Relaxed surfaces of Nb3Sb2Te5 (Pm-3m)

Miller indices refer to the conventional cell with roughly a = 9.9 Å. A slab's termination, or an adsorbate's site, needn't be the most stable one. Unless it was free, the lattice is the bulk crystal's, which may come from another functional.

A (111) slab (24 Nb, 16 Sb and 40 Te atoms), relaxed in r2SCAN:
80
Lattice="13.9996 0 0 6.9998 12.124 0 0 0 25.9957" pbc="T T F"
Sb 0 0 7.723
Te 14 5.639 8.078
Te 11.883 9.305 8.078
Te 16.116 9.305 8.078
Nb 2.492 1.439 8.356
Nb 11.507 1.439 8.356
Nb 7 9.246 8.356
Te 5.266 0.871 8.681
Te 8.733 0.871 8.681
Te 3.387 4.125 8.681
Te 10.613 4.125 8.681
Te 5.121 7.128 8.681
Te 8.879 7.128 8.681
Sb 14 2.796 9.099
Sb 9.421 10.726 9.099
Sb 18.578 10.726 9.099
Nb 11.674 6.74 9.365
Nb 16.325 6.74 9.365
Nb 14 10.768 9.365
Te 7 4.041 9.913
Te 14 8.083 10.321
Nb 7 1.256 11.036
Nb 4.587 5.434 11.036
Nb 9.412 5.434 11.036
Sb 2.279 1.316 11.09
Sb 11.721 1.316 11.09
Sb 7 9.493 11.09
Te 12.253 5.06 11.614
Te 15.746 5.06 11.614
Te 10.509 8.081 11.614
Te 17.49 8.081 11.614
Te 12.255 11.106 11.614
Te 15.744 11.106 11.614
Te 4.691 2.709 12.021
Te 9.308 2.709 12.021
Nb 14 2.803 12.044
Te 7 6.707 12.021
Nb 9.427 10.722 12.044
Nb 18.572 10.722 12.044
Sb 0 0 12.796
Sb 14 8.083 13.2
Te 7 1.376 13.975
Nb 14 5.279 13.952
Te 4.691 5.374 13.975
Te 9.308 5.374 13.975
Nb 11.572 9.484 13.952
Nb 16.427 9.484 13.952
Te 3.491 0.001 14.382
Te 10.509 0.001 14.382
Te 1.746 3.022 14.382
Te 12.253 3.022 14.382
Te 5.255 9.1 14.382
Te 8.744 9.1 14.382
Sb 11.721 6.767 14.906
Sb 16.278 6.767 14.906
Sb 14 10.714 14.906
Nb 4.587 2.649 14.96
Nb 9.412 2.649 14.96
Nb 7 6.827 14.96
Te 0 0 15.675
Te 7 4.041 16.082
Nb 2.326 1.343 16.63
Nb 11.674 1.343 16.63
Nb 7 9.439 16.63
Sb 14 5.286 16.897
Sb 11.578 9.481 16.897
Sb 16.421 9.481 16.897
Te 5.121 0.955 17.315
Te 8.879 0.955 17.315
Te 3.387 3.957 17.315
Te 10.613 3.957 17.315
Te 5.266 7.212 17.315
Te 8.733 7.212 17.315
Nb 11.507 6.644 17.64
Nb 16.492 6.644 17.64
Nb 14 10.96 17.64
Te 14 2.444 17.918
Te 9.116 10.902 17.918
Te 18.883 10.902 17.918
Sb 14 8.083 18.273

A (111) slab (24 Nb, 16 Sb and 40 Te atoms), relaxed in r2SCAN:
80
Lattice="13.9996 0 0 6.9998 12.124 0 0 0 26.2526" pbc="T T F"
Te 0 0 7.753
Sb 14 5.791 8.167
Sb 12.015 9.228 8.167
Sb 15.984 9.228 8.167
Nb 2.408 1.39 8.627
Nb 11.591 1.39 8.627
Nb 7 9.343 8.627
Te 5.252 0.927 8.809
Te 8.747 0.927 8.809
Te 3.429 4.085 8.809
Te 10.571 4.085 8.809
Te 5.176 7.112 8.809
Te 8.823 7.112 8.809
Te 14 2.974 9.052
Te 9.575 10.637 9.052
Te 18.424 10.637 9.052
Nb 11.646 6.724 9.447
Nb 16.354 6.724 9.447
Nb 14 10.801 9.447
Sb 14 8.083 10.273
Sb 7 4.041 10.458
Nb 7 1.246 11.146
Nb 4.579 5.439 11.146
Nb 9.421 5.439 11.146
Te 2.336 1.349 11.289
Te 11.664 1.349 11.289
Te 7 9.427 11.289
Te 12.26 5.054 11.713
Te 15.739 5.054 11.713
Te 10.507 8.09 11.713
Te 17.492 8.09 11.713
Te 12.247 11.103 11.713
Te 15.752 11.103 11.713
Sb 4.771 2.755 12.192
Sb 9.228 2.755 12.192
Nb 14 2.793 12.18
Sb 7 6.614 12.192
Nb 9.419 10.728 12.18
Nb 18.581 10.728 12.18
Te 0 0 13.075
Te 14 8.083 13.178
Sb 7 1.468 14.061
Sb 4.771 5.328 14.061
Sb 9.228 5.328 14.061
Nb 14 5.29 14.073
Nb 11.581 9.479 14.073
Nb 16.418 9.479 14.073
Te 12.26 3.028 14.539
Te 15.739 3.028 14.539
Te 8.753 9.104 14.539
Te 19.247 9.104 14.539
Te 10.492 12.116 14.539
Te 17.507 12.116 14.539
Te 11.664 6.734 14.964
Te 16.336 6.734 14.964
Te 14 10.78 14.964
Nb 4.579 2.644 15.106
Nb 9.421 2.644 15.106
Nb 7 6.837 15.106
Sb 7 4.041 15.794
Sb 0 0 15.979
Nb 2.354 1.359 16.805
Nb 11.646 1.359 16.805
Nb 7 9.406 16.805
Te 14 5.109 17.201
Te 11.424 9.569 17.201
Te 16.575 9.569 17.201
Te 5.176 0.971 17.443
Te 8.823 0.971 17.443
Te 3.429 3.998 17.443
Te 10.571 3.998 17.443
Te 5.252 7.156 17.443
Te 8.747 7.156 17.443
Nb 11.591 6.692 17.626
Nb 16.408 6.692 17.626
Nb 14 10.863 17.626
Sb 14 2.291 18.086
Sb 8.984 10.978 18.086
Sb 19.015 10.978 18.086
Te 14 8.083 18.499

A (111) slab (24 Nb, 16 Sb and 40 Te atoms), relaxed in r2SCAN:
80
Lattice="13.9996 0 0 6.9998 12.124 0 0 0 26.2526" pbc="T T F"
Te 0 0 7.663
Sb 14 5.791 8.164
Sb 12.015 9.229 8.164
Sb 15.984 9.229 8.164
Nb 2.401 1.386 8.636
Nb 11.598 1.386 8.636
Nb 7 9.351 8.636
Te 5.247 0.919 8.812
Te 8.753 0.919 8.812
Te 3.419 4.085 8.812
Te 10.58 4.085 8.812
Te 5.172 7.12 8.812
Te 8.827 7.12 8.812
Te 14 2.969 9.053
Te 9.571 10.639 9.053
Te 18.428 10.639 9.053
Nb 11.646 6.724 9.446
Nb 16.353 6.724 9.446
Nb 14 10.801 9.446
Sb 14 8.083 10.271
Sb 7 4.041 10.444
Nb 7 1.247 11.147
Nb 4.579 5.439 11.147
Nb 9.42 5.439 11.147
Te 2.336 1.349 11.294
Te 11.664 1.349 11.294
Te 7 9.427 11.294
Te 12.26 5.054 11.713
Te 15.739 5.054 11.713
Te 10.507 8.091 11.713
Te 17.492 8.091 11.713
Te 12.246 11.103 11.713
Te 15.753 11.103 11.713
Sb 4.776 2.758 12.19
Sb 9.223 2.758 12.19
Nb 14 2.791 12.18
Sb 7 6.609 12.19
Nb 9.417 10.728 12.18
Nb 18.582 10.728 12.18
Te 0 0 13.075
Te 14 8.083 13.178
Sb 7 1.474 14.062
Sb 4.776 5.325 14.062
Sb 9.223 5.325 14.062
Nb 14 5.291 14.072
Nb 11.582 9.478 14.072
Nb 16.417 9.478 14.072
Te 12.26 3.029 14.54
Te 15.739 3.029 14.54
Te 8.753 9.104 14.54
Te 19.246 9.104 14.54
Te 10.492 12.116 14.54
Te 17.507 12.116 14.54
Te 11.664 6.734 14.959
Te 16.335 6.734 14.959
Te 14 10.78 14.959
Nb 4.579 2.644 15.105
Nb 9.42 2.644 15.105
Nb 7 6.836 15.105
Sb 7 4.041 15.809
Sb 0 0 15.982
Nb 2.354 1.359 16.807
Nb 11.646 1.359 16.807
Nb 7 9.406 16.807
Te 14 5.113 17.2
Te 11.428 9.567 17.2
Te 16.571 9.567 17.2
Te 5.172 0.962 17.441
Te 8.827 0.962 17.441
Te 3.419 3.998 17.441
Te 10.58 3.998 17.441
Te 5.247 7.164 17.441
Te 8.753 7.164 17.441
Nb 11.598 6.696 17.616
Nb 16.401 6.696 17.616
Nb 14 10.855 17.616
Sb 14 2.292 18.089
Sb 8.985 10.978 18.089
Sb 19.015 10.978 18.089
Te 14 8.083 18.589

A (110) slab (24 Nb, 16 Sb and 40 Te atoms), relaxed in r2SCAN with the first 28 atoms held:
80
Lattice="9.8992 0 0 0 13.9996 0 0 0 28.7798" pbc="T T F"
Nb 1.566 0 12.64
Nb 8.334 0 12.64
Te 3.288 2.35 12.64
Te 6.612 2.35 12.64
Sb 1.588 4.754 12.64
Sb 8.311 4.754 12.64
Nb 3.399 7 12.64
Nb 6.501 7 12.64
Sb 1.588 9.245 12.64
Sb 8.311 9.245 12.64
Te 3.288 11.649 12.64
Te 6.612 11.649 12.64
Te 0 1.75 14.39
Te 4.95 5.25 14.39
Te 4.95 8.75 14.39
Te 0 12.25 14.39
Sb 1.588 7 14.885
Sb 8.311 7 14.885
Te 3.288 0 14.99
Te 6.612 0 14.99
Nb 4.95 2.393 15.033
Nb 0 4.597 15.043
Nb 0 9.403 15.043
Nb 4.95 11.607 15.033
Te 2.475 3.5 16.14
Te 7.425 3.5 16.14
Te 2.475 10.5 16.14
Te 7.425 10.5 16.14
Te 0 9.173 7.231
Te 4.95 2.237 7.311
Te 3.274 7.029 7.745
Te 6.626 7.029 7.745
Sb 1.503 0.046 7.78
Sb 8.396 0.046 7.78
Nb 0 11.643 8.223
Nb 0 2.299 8.344
Nb 4.95 4.768 8.268
Nb 4.95 9.18 8.425
Te 2.331 3.647 9.015
Te 7.568 3.647 9.015
Te 2.638 10.591 9.018
Te 7.261 10.591 9.018
Te 3.3 0.046 10.129
Te 6.599 0.046 10.129
Nb 4.95 2.489 10.208
Nb 0 9.512 10.195
Nb 0 4.604 10.297
Sb 1.581 7.048 10.271
Sb 8.319 7.048 10.271
Nb 4.95 11.619 10.318
Te 0 1.765 10.997
Te 4.95 5.266 10.959
Te 4.95 8.746 11.045
Te 0 12.271 10.95
Nb 0 2.411 17.224
Nb 0 11.589 17.222
Nb 4.95 4.619 17.309
Te 3.321 6.999 17.261
Te 6.578 6.999 17.261
Nb 4.95 9.38 17.311
Sb 1.561 0 17.358
Sb 8.338 0 17.358
Te 0 5.228 17.844
Te 0 8.775 17.845
Te 4.95 1.804 17.921
Te 4.95 12.197 17.921
Nb 1.489 7.001 19.445
Nb 8.411 7.001 19.445
Nb 3.459 0 19.513
Nb 6.441 0 19.513
Sb 1.586 11.807 19.65
Sb 8.313 11.807 19.65
Sb 1.585 2.195 19.651
Sb 8.314 2.195 19.651
Te 3.193 4.747 19.803
Te 6.707 4.747 19.803
Te 3.192 9.255 19.803
Te 6.707 9.255 19.803
Te 0 6.999 21.696
Te 4.95 13.99 21.765

A (211) slab (36 Nb, 24 Sb and 60 Te atoms), relaxed in r2SCAN:
120
Lattice="13.9996 0 0 0 17.146 0 0 0 26.904" pbc="T T F"
Te 0 11.891 7.289
Te 3.441 1.699 7.407
Te 10.558 1.699 7.407
Sb 0 3.67 7.394
Te 4.947 12.676 8.232
Te 9.053 12.676 8.232
Te 5.178 4.332 8.455
Te 8.822 4.332 8.455
Sb 1.99 6.603 8.521
Sb 12.009 6.603 8.521
Te 2.104 15.259 8.597
Te 11.895 15.259 8.597
Te 7 9.354 8.728
Nb 7 6.488 8.84
Nb 7 14.915 8.77
Sb 7 0.613 8.895
Nb 2.34 3.809 8.887
Nb 11.66 3.809 8.887
Nb 2.229 12.423 8.945
Nb 11.771 12.423 8.945
Te 4.476 7.604 9.823
Te 9.524 7.604 9.823
Sb 4.645 16.15 9.925
Sb 9.354 16.15 9.925
Nb 4.566 1.971 10.012
Nb 9.433 1.971 10.012
Nb 4.557 10.545 10.056
Nb 9.443 10.545 10.056
Sb 0 4.769 10.166
Nb 0 7.635 10.22
Te 1.754 10.006 10.329
Te 12.246 10.006 10.329
Te 0 13.381 10.322
Nb 0 16.211 10.27
Te 1.717 1.403 10.436
Te 12.283 1.403 10.436
Sb 7 2.711 11.373
Te 7 5.664 11.441
Te 7 11.466 11.36
Te 3.48 4.28 11.474
Te 10.52 4.28 11.474
Te 3.459 12.863 11.489
Te 10.54 12.863 11.489
Sb 7 14.367 11.451
Te 1.745 7.131 12.462
Te 12.254 7.131 12.462
Te 1.752 15.718 12.497
Te 12.247 15.718 12.497
Sb 4.749 0.917 12.69
Sb 9.251 0.917 12.69
Nb 4.582 6.628 12.747
Nb 9.418 6.628 12.747
Nb 0 9.438 12.718
Te 4.631 9.543 12.739
Te 9.369 9.543 12.739
Nb 0 0.901 12.781
Nb 4.585 15.184 12.758
Nb 9.415 15.184 12.758
Te 0 3.779 12.91
Sb 0 12.31 12.971
Sb 7 16.267 13.933
Te 7 7.651 13.994
Nb 7 10.53 14.123
Nb 2.415 13.393 14.146
Nb 11.585 13.393 14.146
Te 2.369 1.888 14.165
Te 11.631 1.888 14.165
Nb 7 1.993 14.186
Nb 2.418 4.802 14.157
Nb 11.582 4.802 14.157
Sb 2.251 10.513 14.214
Sb 11.748 10.513 14.214
Te 5.255 4.3 14.442
Te 8.745 4.3 14.442
Te 5.248 12.858 14.407
Te 8.752 12.858 14.407
Te 3.52 7.151 15.43
Te 10.48 7.151 15.43
Te 3.541 15.713 15.415
Te 10.459 15.713 15.415
Te 0 5.767 15.463
Sb 0 8.72 15.531
Sb 0 14.209 15.453
Te 0 17.11 15.545
Te 5.283 10.028 16.468
Te 8.716 10.028 16.468
Te 5.246 1.425 16.575
Te 8.754 1.425 16.575
Nb 7 12.366 16.634
Te 7 15.195 16.582
Nb 7 3.795 16.684
Sb 7 6.662 16.738
Nb 2.443 0.886 16.848
Nb 11.557 0.886 16.848
Nb 2.433 9.46 16.892
Nb 11.566 9.46 16.892
Sb 2.355 12.426 16.979
Sb 11.645 12.426 16.979
Te 2.524 3.826 17.081
Te 11.476 3.826 17.081
Nb 4.66 7.622 18.017
Nb 9.339 7.622 18.017
Sb 0 10.818 18.009
Nb 4.771 16.154 17.959
Nb 9.229 16.154 17.959
Nb 0 4.943 18.064
Nb 0 13.661 18.134
Te 0 2.077 18.176
Te 4.896 13.317 18.307
Te 9.104 13.317 18.307
Sb 5.009 4.827 18.383
Sb 8.99 4.827 18.383
Te 1.822 7.099 18.449
Te 12.178 7.099 18.449
Te 2.053 15.901 18.672
Te 11.947 15.901 18.672
Sb 7 7.76 19.51
Te 3.559 9.732 19.497
Te 10.441 9.732 19.497
Te 7 16.686 19.615

A (221) slab (48 Nb, 32 Sb and 80 Te atoms), relaxed in r2SCAN:
160
Lattice="13.9996 0 0 6.9998 20.9994 0 0 0 27.9788" pbc="T T F"
Te 5.636 2.897 7.173
Te 8.364 2.897 7.173
Te 7 11.715 7.16
Sb 11.905 20.045 7.911
Sb 16.095 20.045 7.911
Te 2.306 0.587 8.192
Te 11.692 0.587 8.191
Sb 7 6.459 8.236
Te 10.454 10.674 8.204
Te 17.545 10.673 8.205
Nb 7 20.036 8.282
Nb 4.856 13.068 8.435
Nb 9.143 13.068 8.435
Te 6.999 14.84 8.423
Nb 7 0.835 8.608
Nb 4.511 7.94 8.599
Nb 9.488 7.94 8.599
Sb 14 16.637 8.783
Te 12.279 7.528 9.019
Te 15.72 7.528 9.019
Te 8.835 18.027 9.028
Te 19.164 18.028 9.028
Sb 7 9.337 9.106
Te 2.173 3.917 9.419
Te 11.827 3.917 9.419
Te 14 10.966 9.445
Nb 7 3.793 9.558
Te 10.592 15.086 9.665
Te 17.407 15.086 9.665
Nb 11.625 17.894 9.714
Nb 16.374 17.894 9.715
Sb 4.626 5.451 10.069
Sb 9.374 5.45 10.069
Sb 14 19.426 10.129
Nb 11.574 12.444 10.165
Nb 16.425 12.444 10.166
Nb 14 5.572 10.283
Te 13.999 14.095 10.385
Te 5.226 1.769 10.649
Te 8.774 1.769 10.649
Te 7 20.988 10.777
Te 5.268 12.198 10.926
Te 8.731 12.199 10.926
Nb 2.378 1.554 11.177
Nb 11.622 1.554 11.177
Nb 14 8.48 11.201
Sb 4.744 8.51 11.297
Sb 9.256 8.51 11.296
Sb 7 15.565 11.301
Te 10.493 19.859 11.484
Te 17.506 19.859 11.484
Nb 9.449 17.125 11.706
Nb 18.55 17.125 11.706
Te 14 3.134 11.766
Te 11.67 10.086 11.811
Te 16.329 10.086 11.811
Nb 7 10.175 11.925
Sb 7 4.78 12.231
Te 12.262 16.915 12.348
Te 15.737 16.915 12.348
Te 12.249 6.445 12.379
Te 15.751 6.445 12.379
Sb 7 18.504 12.362
Nb 4.579 6.183 12.938
Nb 9.42 6.183 12.938
Te 11.659 13.228 12.895
Te 16.341 13.228 12.895
Te 14 20.237 12.93
Nb 7 13.127 12.966
Te 3.474 3.505 13.107
Te 10.525 3.505 13.107
Nb 4.597 0.818 13.344
Nb 9.402 0.818 13.345
Sb 7 7.705 13.378
Nb 14 14.86 13.42
Sb 9.255 14.843 13.461
Sb 18.745 14.843 13.462
Te 1.754 0.608 13.887
Te 12.246 0.608 13.887
Te 7 2.38 13.951
Te 14 9.286 14.027
Te 5.246 11.058 14.092
Te 8.753 11.058 14.092
Sb 9.254 17.823 14.517
Sb 18.745 17.823 14.517
Sb 14 3.961 14.601
Nb 11.597 10.848 14.634
Nb 16.402 10.849 14.634
Nb 14 17.806 14.559
Te 3.526 8.161 14.872
Te 10.474 8.161 14.872
Nb 2.42 5.483 15.041
Nb 11.579 5.483 15.041
Te 14 12.429 15.049
Nb 7 19.538 15.013
Te 11.659 19.438 15.084
Te 16.341 19.438 15.084
Te 5.249 5.221 15.599
Te 8.751 5.221 15.599
Sb 7 14.162 15.617
Te 12.263 15.751 15.631
Te 15.737 15.751 15.631
Sb 14 6.886 15.748
Nb 14 1.491 16.054
Te 4.67 1.581 16.168
Te 9.329 1.581 16.168
Te 7 8.533 16.213
Nb 9.45 15.541 16.273
Nb 18.55 15.541 16.273
Te 10.493 12.806 16.495
Te 17.506 12.807 16.495
Sb 2.256 3.156 16.682
Sb 11.744 3.156 16.682
Sb 7 17.101 16.678
Nb 7 3.186 16.778
Nb 4.622 10.112 16.802
Nb 9.378 10.112 16.802
Te 8.731 20.467 17.053
Te 19.268 20.467 17.053
Te 7 11.678 17.202
Te 12.225 9.898 17.33
Te 15.774 9.898 17.33
Te 14 18.571 17.594
Nb 7 6.095 17.696
Sb 14 13.239 17.85
Nb 11.574 20.222 17.813
Nb 16.425 20.222 17.813
Sb 2.374 6.216 17.91
Sb 11.626 6.216 17.91
Nb 11.625 14.772 18.264
Nb 16.374 14.772 18.264
Te 10.592 17.58 18.314
Te 17.407 17.58 18.314
Nb 14 7.873 18.42
Te 7 0.7 18.534
Te 4.827 7.749 18.56
Te 9.173 7.749 18.56
Sb 13.999 2.33 18.873
Te 5.279 4.138 18.96
Te 8.72 4.138 18.96
Te 5.165 14.639 18.951
Te 8.835 14.638 18.95
Sb 13.999 16.029 19.196
Nb 2.488 3.727 19.38
Nb 11.511 3.727 19.38
Nb 13.999 10.832 19.371
Nb 9.143 19.598 19.544
Nb 18.856 19.597 19.544
Te 7.001 17.826 19.556
Sb 13.999 5.207 19.743
Nb 7 12.629 19.697
Te 3.454 0.993 19.774
Te 10.546 0.993 19.774
Te 4.693 11.08 19.787
Te 9.307 11.08 19.787
Sb 11.904 12.621 20.068
Sb 16.094 12.621 20.068
Te 12.635 8.769 20.806
Te 15.364 8.769 20.806
Te 7 20.951 20.819
